Relaxed structures: amorphous Ge26As20Sb16Te38

A learned potential made each cell by melting and quenching, and DFT then relaxed it at 0 K.

A cell of the glass, with its volume free (20 As, 26 Ge, 16 Sb and 38 Te atoms), relaxed in r2SCAN+rVV10:
100
Lattice="14.4756 0 0 0 14.4756 0 0 0 14.4756" pbc="T T T"
Te 2.558 14.098 0.037
Sb 0.003 9.996 0.094
Te 10.497 0.329 0.534
Te 12.406 5.415 0.55
Ge 4.496 4.976 0.797
Te 7.618 10.568 0.824
Ge 4.471 1.154 0.967
Te 1.917 5.244 1.099
Te 8.473 4.044 1.197
Te 6.86 0.205 1.269
Te 3.326 10.868 1.68
Te 14.084 1.944 1.978
Sb 11.222 11.637 2.036
Ge 11.23 7.537 2.126
Sb 0.381 13.791 2.35
Te 7.77 6.417 2.55
Te 13.143 9.498 2.603
Ge 5.761 10.333 2.578
Ge 2.263 7.283 3.009
Sb 5.642 4.239 3.167
Ge 1.605 3.698 3.349
Te 3.825 1.812 3.364
Te 11.107 3.684 3.507
Te 14.341 6.124 3.75
Te 12.419 13.332 4.099
Te 9.729 9.511 4.19
Ge 3.279 11.69 4.204
Te 5.822 12.527 4.185
Sb 9.461 1.113 4.282
Sb 5.675 8.445 4.515
Te 3.641 5.524 4.711
Sb 1.778 13.782 5.035
Sb 9.621 5.684 5.145
As 7.252 2.404 5.308
Te 3.183 9.402 5.54
Ge 7.118 10.563 5.679
Ge 12.309 3.367 5.84
Sb 14.318 11.808 5.86
Te 0.277 2.438 5.997
Ge 13.88 7.455 6.009
Te 8.684 13.348 6.306
Ge 10.381 2.059 6.602
Sb 10.71 10.566 6.588
As 4.426 0.091 6.852
As 8.595 3.795 6.853
Ge 6.84 0.691 7.111
Te 12.001 5.676 7.067
Te 3.771 2.653 7.162
Te 1.432 6.338 7.372
As 8.32 7.295 7.633
Te 5.731 11.512 7.903
As 13.145 13.15 7.868
Ge 14.219 0.891 8.037
As 5.852 7.11 8.058
As 8.724 9.67 8.214
As 2.04 11.629 8.224
Te 12.551 9.113 8.301
Sb 10.364 0.053 8.372
Ge 3.765 13.327 9.021
Ge 5.301 9.279 9.176
As 1.778 0.628 9.349
As 8.975 5.704 9.481
Ge 2.882 9.717 9.531
Te 7.896 1.076 9.553
Te 12.612 2.216 9.657
Ge 2.865 2.84 9.723
Sb 1.005 7.867 9.666
Ge 10.479 9.333 9.914
Sb 0.007 11.915 9.928
Sb 5.655 2.973 10.229
Ge 0.888 4.369 10.245
Sb 6.443 5.905 10.444
Ge 7.61 12.103 10.619
Te 12.489 5.954 10.807
Te 2.902 6.236 11.017
Te 11.045 11.629 10.967
Ge 10.167 7.168 11.081
As 0.698 14.158 11.322
Te 6.778 9.515 11.383
As 12.734 0.296 11.458
Te 5.504 13.323 12.013
Te 10.148 3.253 12.1
Te 2.664 10.269 12.118
Ge 2.702 1.386 12.441
As 9.49 14.374 12.62
Te 0.785 3.236 12.712
As 9.117 11.928 12.726
As 6.676 2.959 12.765
As 13.704 6.624 13.017
As 12.654 8.855 12.983
Ge 7.162 0.544 13.195
As 9.111 7.365 13.299
Ge 2.573 7.682 13.354
Ge 5.41 10.86 13.49
Sb 12.507 2.084 13.578
As 4.434 2.984 13.75
Ge 10.02 5.141 13.878
Te 5.184 7.233 14.174
Te 13.031 12.472 14.366
As 10.704 8.866 14.465

A cell of the glass, with its volume free (20 As, 26 Ge, 16 Sb and 38 Te atoms), relaxed in r2SCAN+rVV10:
100
Lattice="14.4489 0 0 0 14.4489 0 0 0 14.4489" pbc="T T T"
As 9.751 10.274 0.338
Te 13.221 1.627 0.519
Te 3.191 3.719 0.47
Ge 6.108 5.924 0.528
Te 2.227 10.83 0.613
Te 6.308 11.169 0.591
Ge 11.177 3.335 0.725
Ge 5.831 3.418 0.839
As 8.544 5.774 0.762
Ge 2.534 6.413 1.146
Ge 11.456 13.929 1.216
Sb 10.302 7.723 1.383
Te 5.241 0.226 1.882
Te 9.344 1.923 2.01
Te 12.419 5.154 2.169
Te 4.807 7.326 2.294
Sb 14.208 11.7 2.551
Te 13.297 8.924 2.742
Ge 13.811 2.947 2.772
As 1.2 0.241 2.946
Sb 3.909 11.053 2.876
Ge 1.529 8.34 2.963
Te 8.091 12.753 3.154
Ge 8.598 4.365 3.259
Ge 3.367 13.631 3.443
Sb 1.959 2.867 3.461
As 12.044 13.057 3.531
Te 5.933 3.778 3.61
As 10.256 11.327 3.704
Te 8.745 7.609 3.842
Ge 6.056 1.171 4.218
As 12.641 1.593 4.481
Te 1.636 6.328 4.839
Te 1.842 10.459 4.788
Ge 10.885 6.343 5.113
Sb 8.449 0.262 5.177
As 0.241 0.354 5.273
Ge 12.515 8.343 5.304
Ge 4.209 8.194 5.454
Te 5.882 10.537 5.6
Te 9.644 3.634 5.675
Te 4.091 0.259 5.751
As 13.293 3.566 5.907
As 1.144 2.587 6.035
Ge 8.423 9.022 6.424
Te 12.73 10.712 6.41
Sb 9.98 11.352 6.373
Te 6.104 6.487 6.472
Ge 0.079 7.502 6.614
Sb 4.017 4.373 6.859
Te 11.399 0.114 7.047
Te 7.244 13.53 7.491
Te 10.313 7.255 7.581
As 1.104 9.514 7.844
Ge 12.574 2.332 7.912
Te 6.038 2.663 7.901
Ge 8.767 4.988 7.866
Ge 5.182 10.338 8.1
As 13.45 13.251 8.081
Te 3.428 8.279 8.17
Te 14.105 5.599 8.357
Sb 2.09 12.543 8.627
Ge 6.071 5.08 9.247
Te 7.255 9.217 9.221
Te 2.187 0.856 9.379
Ge 14.017 0.898 9.354
Te 10.838 3.719 9.39
Sb 9.366 13.64 9.379
As 3.613 4.269 9.487
As 4.617 12.283 9.535
As 12.515 9.006 9.679
Sb 8.688 1.891 10.17
As 0.486 9.255 10.259
Sb 1.715 5.955 10.41
Ge 13.002 12.435 10.391
As 11.288 10.73 10.943
As 0.854 11.614 10.926
Sb 12.266 6.815 11.246
Te 9.467 7.374 11.386
Ge 6.798 10.695 11.445
Ge 7.698 13.024 11.414
Te 12.619 0.317 11.511
As 4.301 10.791 11.478
Te 0.42 3.856 11.841
Te 5.771 0.301 11.894
Te 6.66 4.11 11.954
Sb 2.802 2.319 12.261
Sb 5.557 6.9 12.524
As 9.638 1.621 12.665
As 10.861 3.792 12.785
Ge 8.899 5.257 12.847
Te 2.922 7.508 13.121
Ge 11.779 10.248 13.352
Sb 7.639 9.208 13.522
Sb 4.229 12.672 13.511
Te 1.826 0.059 13.559
Te 13.205 8.052 13.592
Te 9.217 13.207 13.599
Ge 7.589 1.216 14.196
Te 13.255 12.268 14.228

A cell of the glass, with its volume free (20 As, 26 Ge, 16 Sb and 38 Te atoms), relaxed in r2SCAN+rVV10:
100
Lattice="14.3998 0 0 0 14.3998 0 0 0 14.3998" pbc="T T T"
Ge 1.873 10.404 0.185
Sb 8.15 11.437 0.359
Ge 3.628 1.443 0.556
Te 3.807 8.635 0.84
Te 8.224 4.565 1.097
Te 14.042 5.433 1.101
Sb 7.435 7.332 1.101
Ge 11.717 4.269 1.216
Ge 10.025 8.18 1.223
Te 11.803 1.629 1.28
Ge 6.505 13.349 1.345
Sb 1.858 13.999 1.447
As 10.343 12.476 1.468
Te 3.944 5.132 1.71
Ge 11.204 10.259 2.038
As 5.016 2.767 2.109
Te 13.729 9.664 2.261
Te 7.994 0.896 2.459
Te 4.554 12.701 2.89
Te 1.111 1.984 3.016
As 10.063 4.538 3.024
As 10.375 6.935 3.358
Ge 1.086 5.003 3.48
Te 6.763 9.301 3.47
Te 1.683 7.841 3.84
Sb 12.817 1.748 3.935
Sb 9.771 12.89 4.098
Ge 3.555 10.034 4.199
Te 12.728 13.323 4.203
Ge 4.194 1.833 4.329
Sb 4.703 6.039 4.355
Te 10.676 10.162 4.608
Te 7.268 5.037 4.676
Te 1.738 12.144 4.652
Ge 13.833 8.925 4.843
Te 6.771 1.135 4.934
Ge 8.353 7.514 4.952
Ge 12.212 6.994 5.16
Te 6.908 11.572 5.189
Te 13.605 4.863 5.473
Te 3.446 3.937 5.782
Sb 3.442 14.049 5.929
Te 9.846 1.686 6.295
Ge 3.959 9.374 6.684
As 10.363 6.504 6.796
Ge 12.884 13.46 6.932
Te 1.308 1.187 6.977
As 6.155 8.221 7.02
As 13.748 9.923 7.168
Ge 7.891 10.027 7.16
As 10.803 12.206 7.411
Te 2.539 7.264 7.529
Ge 0.613 12.165 7.459
Sb 12.353 1.664 7.692
Ge 9.869 8.638 7.934
As 7.169 13.422 8.145
Ge 9.512 14.181 8.079
Te 7.435 4.137 8.287
As 0.483 8.292 8.668
Te 3.641 11.068 8.704
Te 11.42 5.299 8.903
Te 4.358 1.71 9.082
Te 1.374 4.366 9.303
As 7.881 11.33 9.259
As 5.996 7.793 9.408
As 10.597 1.26 9.726
As 8.437 7.556 9.696
Ge 11.559 11.74 9.686
Sb 0.263 1.824 9.826
Sb 5.069 4.418 9.818
Te 11.573 9.14 9.923
Ge 5.791 10.244 9.978
Te 14.085 12.342 10.069
Ge 9.048 5.124 10.213
Sb 6.25 0.098 10.38
Ge 1.921 9.355 10.671
Ge 14.286 5.978 10.936
Sb 8.105 2.299 11.046
As 3.38 7.323 11.232
Sb 2.347 0.699 11.519
As 11.512 0.454 11.904
Sb 8.921 8.904 11.926
Ge 10.725 12.521 11.87
Te 13.139 3.668 11.986
Te 2.951 11.46 12.236
Te 6.028 3.634 12.401
As 5.447 10.713 12.387
As 8.349 12.809 12.456
As 1.671 6.489 12.784
As 7.037 7.115 12.907
Ge 4.876 8.382 12.903
Te 0.31 8.733 12.976
Te 2.582 3.068 13.091
Sb 9.149 0.819 13.34
Sb 10.417 4.465 13.294
Te 11.078 7.31 13.287
Te 12.038 10.802 13.287
Te 0.26 14.226 13.487
Te 5.312 14.326 13.624
Ge 0.038 2.638 14.34

A cell of the glass, with its volume free (20 As, 26 Ge, 16 Sb and 38 Te atoms), relaxed in r2SCAN+rVV10:
100
Lattice="14.5501 0 0 0 14.5501 0 0 0 14.5501" pbc="T T T"
As 1.017 12.568 0.008
As 5.994 5.525 0.425
Ge 4.949 12.205 0.471
As 3.398 0.839 0.568
Ge 10.089 1.069 0.596
As 7.006 2.628 0.783
Sb 2.883 8.435 0.754
Ge 7.82 0.368 1.326
Sb 11.964 10.828 1.272
Sb 1.57 3.427 1.592
Te 0.262 5.989 1.583
Sb 10.651 8.183 1.69
As 8.063 8.956 1.761
Ge 11.79 2.074 2.134
Te 10.498 4.485 2.088
Ge 6.636 7.009 2.263
Te 14.234 9.709 2.613
Sb 1.326 12.001 2.617
Te 13.909 14.128 2.908
Te 4.136 0.111 3.009
Te 3.758 4.715 2.979
Te 4.605 8.519 3.012
Sb 4.839 11.787 3.135
Te 7.767 11.763 3.194
Ge 5.834 3.029 3.542
Ge 11.364 12.994 3.668
Sb 7.502 14.538 3.905
Te 7.2 5.476 4.351
Te 10.183 0.811 4.45
Ge 11.437 4.991 4.463
As 12.728 7.078 4.468
Sb 11.063 9.172 4.503
Te 13.561 3.489 4.699
Sb 1.67 6.948 5.182
Te 1.841 1.858 5.618
Ge 14.155 0.261 5.685
Te 8.732 8.616 5.954
As 9.881 4.319 6.209
Ge 5.569 9.226 6.229
Te 1.308 12.767 6.204
Te 5.935 2.498 6.276
Ge 5.635 6.616 6.341
Te 2.744 9.379 6.295
Sb 13.838 10.677 6.338
Te 11.729 12.536 6.341
Sb 3.451 4.963 6.424
As 4.599 12.888 6.362
Ge 4.001 0.78 6.603
As 13.924 6.96 6.662
Te 7.215 12.63 6.907
As 14.012 4.497 7.076
Ge 9.535 6.541 7.381
Ge 11.692 3.833 7.808
Sb 9.012 0.322 7.951
Te 12.151 1.287 8.349
Te 7.169 5.728 8.335
Ge 11.69 6.915 8.667
Ge 4.5 12.844 8.903
Te 5.737 9.402 8.953
Te 3.528 0.756 9.213
Te 2.955 5.561 9.178
Sb 2.449 9.365 9.2
Te 14.181 10.565 9.166
Sb 0.942 13.364 9.199
Ge 6.683 11.853 9.493
Te 7.48 1.958 9.611
As 11.136 9.108 9.737
Te 9.513 12.743 9.846
As 12.057 13.006 9.79
Te 10.829 4.734 10.134
As 2.796 11.785 10.249
Te 0.276 3.469 10.432
Ge 5.158 4.699 10.508
Sb 8.918 8.138 10.87
Sb 12.524 1.983 11.132
Te 0.218 7.431 11.226
Ge 8.657 0.691 11.675
As 4.954 6.905 11.801
Ge 12.363 8.46 11.753
Ge 12.498 12.868 12.136
Te 14.537 14.533 12.056
Te 3.692 2.867 12.184
Te 8.599 10.502 12.435
As 6.376 14.338 12.398
Ge 0.329 5.096 12.479
Te 10.548 6.978 12.938
As 7.107 6.602 13.009
Te 0.923 10.268 13.234
As 12.874 10.511 13.189
Te 8.944 2.862 13.445
Te 4.819 9.948 13.588
As 3.199 13.378 13.738
Ge 5.398 1.564 13.792
Ge 2.372 4.484 13.794
Te 10.592 13.362 13.888
Ge 3.936 6.34 13.978
Ge 7.282 8.872 13.962
As 13.108 5.136 14.217
As 7.158 13.067 14.343
Te 13.443 2.574 14.368

A cell of the glass, with its volume free (20 As, 26 Ge, 16 Sb and 38 Te atoms), relaxed in r2SCAN+rVV10:
100
Lattice="14.523 0 0 0 14.523 0 0 0 14.523" pbc="T T T"
As 7.294 12.483 0.189
Sb 12.755 6.066 0.275
Sb 3.559 10.779 0.534
Te 0.589 9.021 0.834
Ge 7.962 0.243 1.013
Te 2.315 5.439 1.037
Sb 11.729 3.463 1.053
Te 9.019 4.471 1.123
Sb 10.119 7.058 1.161
Te 10.561 14.357 1.285
As 3.274 1.338 1.379
Te 5.161 12.856 1.636
As 5.424 2.562 1.719
Te 6.268 7.556 1.764
Ge 4.371 9.23 2.576
Sb 12.771 12.486 2.962
As 6.557 0.768 3.082
Sb 10.699 10.471 3.167
Te 14.397 1.512 3.308
Te 2.158 12.568 3.296
Ge 2.478 4.426 3.446
As 2.442 1.951 3.643
As 5.946 10.579 3.9
Te 2.408 8.351 4.042
Ge 10.435 1.458 4.078
Te 12.422 8.442 4.183
Ge 0.198 10.856 4.173
Te 4.822 4.951 4.455
Te 0.334 5.526 4.455
Te 11.258 3.936 4.575
Te 7.955 2.384 4.746
Te 8.416 7.642 4.802
Ge 4.054 11.843 4.915
Ge 13.717 3.271 5.142
Ge 12.073 12.831 5.51
Ge 6.218 8.782 5.619
Te 7.693 12.951 5.607
Te 4.922 14.237 5.826
Te 10.053 11.133 5.986
Sb 4.052 7.137 6.094
Te 11.294 0.573 6.558
Te 14.235 11.986 6.664
Te 2.438 2.497 7.037
Ge 8.922 6.143 6.978
Sb 12.562 9.159 6.983
Te 11.766 6.358 7.065
Ge 8.531 0.885 7.165
As 14.377 2.037 7.234
Te 3.193 10.847 7.179
Sb 1.537 5.245 7.659
Te 0.629 8.252 8.015
As 6.449 9.51 7.962
Ge 7.009 11.945 8.021
Te 5.854 5.015 8.05
Te 9.931 3.152 8.437
Sb 4.572 13.036 8.432
As 8.301 8.04 8.644
As 14.325 3.713 9.149
As 8.862 12.845 9.348
Te 6.106 1.432 9.495
Ge 12.467 5.602 9.54
As 10.002 9.529 9.676
Sb 3.399 5.288 9.895
Te 0.604 14.499 9.858
Ge 6.801 6.536 9.99
Ge 8.215 2.806 10.324
As 10.15 6.095 10.266
Ge 13.81 7.658 10.259
Te 12.297 11.612 10.315
Sb 4.532 7.881 10.413
Te 1.958 10.819 10.643
Te 11.594 0.902 10.811
Ge 1.516 2.353 10.757
Ge 7.602 14.271 10.886
Te 5.951 10.808 11.166
Ge 8.824 11.143 11.241
Ge 14.052 9.949 11.315
As 10.919 8.087 11.429
As 7.28 4.72 11.68
Te 1.043 6.29 11.764
Ge 1.569 13.126 11.853
As 9.225 1.274 12.043
Ge 12.321 13.364 12.314
Te 4.111 3.462 12.464
As 9.564 5.173 12.489
Ge 6.145 13.071 12.535
Te 3.766 14.316 12.728
Sb 12.206 4.016 12.802
Ge 2.081 8.536 12.975
As 4.421 7.493 13.059
Te 0.205 2.212 13.226
Sb 8.814 7.649 13.175
As 10.331 12.708 13.648
Ge 13.929 10.658 13.714
As 14.394 13.096 13.708
Te 6.593 1.83 13.905
Sb 6.006 9.449 13.986
Sb 5.709 5.376 14.183
Ge 2.395 3.107 14.404
Te 11.4 10.395 14.446

A cell of the glass, with its volume free (20 As, 26 Ge, 16 Sb and 38 Te atoms), relaxed in r2SCAN+rVV10:
100
Lattice="14.5021 0 0 0 14.5021 0 0 0 14.5021" pbc="T T T"
Ge 2.415 5.887 0.17
Ge 10.022 11.862 0.198
Sb 9.437 1.557 0.612
Te 4.837 4.805 0.608
Te 12.863 6.021 0.636
Ge 9.664 8.424 0.574
As 1.263 3.722 0.717
Te 7.795 10.305 0.735
Te 5.787 13.915 0.691
Te 0.283 9.975 0.786
Te 11.47 10.07 1.605
Te 7.052 2.231 2.015
Sb 3.355 14.281 2.12
As 3.225 3.249 2.163
As 9.294 13.72 2.243
Te 8.832 6.719 2.32
Te 2.24 7.252 2.378
Te 11.067 3.54 2.493
Sb 3.326 11.357 2.589
As 11.585 14.058 2.99
Ge 5.163 8.067 3.209
Te 0.333 1.773 3.327
Ge 7.936 11.334 3.444
Te 13.193 7.307 3.599
Ge 7.94 0.511 3.929
Te 5.584 5.513 4.119
Ge 5.552 11.988 4.076
Sb 2.724 4.952 4.19
Sb 8.962 3.976 4.337
Sb 10.54 7.963 4.382
Te 1.141 11.744 4.586
Sb 12.931 3.379 4.725
Sb 11.853 12.019 4.775
Ge 11.437 1.145 4.92
Te 7.294 9.037 4.931
Te 5.65 14.402 5.07
Ge 4.042 8.818 5.428
As 9.174 1.68 5.728
Te 9.2 12.213 5.723
Sb 1.222 0.845 5.924
As 1.692 9.568 5.892
Te 3.485 2.659 6.129
Sb 10.557 5.605 6.105
Sb 0.071 7.388 6.193
As 5.512 10.664 6.163
Te 12.717 14.042 6.623
Ge 6.172 5.789 6.737
As 12.402 8.828 6.798
Te 14.281 2.661 7.519
Te 4.141 7.218 7.532
Ge 8.464 6.431 7.559
Te 3.268 12.803 7.558
Te 6.378 3.326 7.7
Ge 2.096 4.152 7.99
Sb 9.373 8.833 8.427
Sb 1.658 10.452 8.443
Sb 13.201 10.99 8.383
Te 10.76 3.152 8.551
As 11.631 7.406 8.691
Sb 9.977 0.372 8.967
Te 6.968 11.246 9.045
Te 7.211 0.677 9.27
Te 0.831 7.608 9.318
Sb 8.344 4.42 9.441
Ge 4.581 12.128 9.692
As 3.049 2.553 9.78
Ge 13.116 8.849 9.977
Te 10.747 11.819 10.219
Te 14.431 0.166 10.593
As 3.721 10.053 10.667
Te 6.529 7.11 10.843
Ge 8.59 8.706 11.005
Te 14.327 4.59 11.137
Ge 1.158 2.33 11.299
Te 4.019 4.471 11.268
As 10.359 1.338 11.411
Te 4.604 14.061 11.449
As 7.802 11.011 11.563
Ge 7.11 2.314 11.713
As 10.261 5.288 11.918
As 1.777 10.906 11.937
Ge 12.426 0.27 12.277
Ge 12.327 8.848 12.297
Ge 5.531 10.317 12.452
Ge 11.349 11.099 12.644
Ge 10.18 7.679 12.659
Te 8.42 0.061 12.753
As 1.737 7.339 12.753
Ge 12.437 4.516 12.965
Ge 3.004 12.775 13.052
Ge 4.821 2.774 13.175
Te 5.809 7.821 13.402
Te 8.523 4.195 13.516
As 2.292 2.096 13.554
Ge 14.041 7.955 13.795
As 2.479 9.461 13.838
Te 13.118 12.698 13.766
Te 12.766 2.147 14.093
As 4.638 11.582 14.472
As 1.668 14.354 14.462
